Relaxed structures: Im-3m Na(100) on P-62m TaN(11-20)

3 cells of Na(100) on 2 of TaN(11-20), with [01-1] along [0001]; the film is strained by +1.4% and −1.8% in the plane and +0.9% along its normal. The learned potential PET-MAD placed the film on the substrate, for up to three pairs of terminations. DFT then relaxed up to 6 Å on each side of the interface, with the rest of the substrate held and the rest of the film rigid, and the same atoms of each slab alone.

The interface (N30Na18Ta30), relaxed in r2SCAN+rVV10:
78
Lattice="-5.81 0 0 -2.905 -8.9941 0 0 0 38.4" pbc="T T F"
Ta -5.809 -8.982 7.325
Ta -2.904 -8.982 7.325
N -5.808 -4.482 7.58
N -2.903 -4.482 7.58
Ta -7.26 -5.995 7.679
Ta -4.355 -5.995 7.679
Ta -4.358 -2.973 7.671
Ta -1.453 -2.973 7.671
N -5.807 -7.386 8.519
N -2.902 -7.386 8.519
N -5.81 -1.587 8.515
N -2.905 -1.587 8.515
Ta -5.81 -4.496 9.956
Ta -2.905 -4.496 9.956
Ta -7.26 -7.5 10.118
Ta -4.355 -7.5 10.118
Ta -4.355 -1.488 10.118
Ta -1.45 -1.488 10.118
N -5.809 -8.991 10.681
N -2.904 -8.991 10.681
N -5.809 -6.209 11.065
N -2.905 -6.209 11.065
N -5.808 -2.783 11.062
N -2.903 -2.783 11.062
Ta -7.262 -5.996 12.679
Ta -4.357 -5.996 12.679
Ta -4.357 -2.998 12.679
Ta -1.452 -2.998 12.679
Ta -2.905 0 12.679
Ta 0 0 12.679
N -5.81 -4.497 13.236
N -2.905 -4.497 13.236
N -5.81 -7.228 13.699
N -2.905 -7.228 13.699
N -5.81 -1.766 13.699
N -2.905 -1.766 13.699
Ta -7.263 -7.483 15.28
Ta -4.358 -7.483 15.279
Ta -5.811 -4.497 15.284
Ta -2.904 -4.497 15.284
Ta -4.357 -1.511 15.279
Ta -1.452 -1.511 15.28
N -2.905 0 15.814
N 0 0 15.815
N -5.812 -6.255 16.29
N -2.904 -6.255 16.29
N -5.811 -2.739 16.29
N -2.904 -2.739 16.29
Ta -4.358 -6.051 17.898
Ta -7.264 -6.022 17.905
Ta -1.452 -2.973 17.905
Ta -4.357 -2.944 17.899
Ta -2.905 0 17.864
Ta 0 0 17.864
N -5.788 -4.497 18.469
N -2.928 -4.497 18.469
N -5.82 -7.252 18.833
N -2.898 -7.252 18.832
N -5.818 -1.743 18.832
N -2.896 -1.742 18.831
Na -4.372 -4.505 20.626
Na -7.266 -7.618 20.688
Na -1.454 -1.385 20.689
Na -4.365 -7.441 22.908
Na -1.466 -4.505 22.945
Na -4.365 -1.57 22.906
Na -7.273 -7.537 24.979
Na -4.371 -4.506 25.012
Na -1.462 -1.477 24.978
Na -4.37 -7.505 27.21
Na -1.465 -4.507 27.21
Na -4.37 -1.509 27.21
Na -7.283 -7.516 29.305
Na -4.378 -4.518 29.305
Na -1.473 -1.52 29.305
Na -4.377 -7.512 31.43
Na -1.472 -4.514 31.43
Na -4.377 -1.516 31.43

The strained slab of Im-3m Na(100) alone (Na18), relaxed in r2SCAN+rVV10:
18
Lattice="-5.81 0 0 -2.905 -8.9941 0 0 0 24" pbc="T T F"
Na -7.28 -7.505 6.718
Na -4.375 -4.505 6.721
Na -1.469 -1.51 6.717
Na -4.379 -7.504 8.884
Na -1.472 -4.501 8.891
Na -4.375 -1.512 8.889
Na -7.284 -7.508 10.962
Na -4.378 -4.511 10.966
Na -1.471 -1.511 10.965
Na -4.377 -7.505 13.062
Na -1.472 -4.507 13.062
Na -4.377 -1.509 13.062
Na -7.29 -7.516 15.158
Na -4.385 -4.518 15.158
Na -1.481 -1.52 15.158
Na -4.384 -7.513 17.283
Na -1.479 -4.514 17.283
Na -4.384 -1.516 17.283
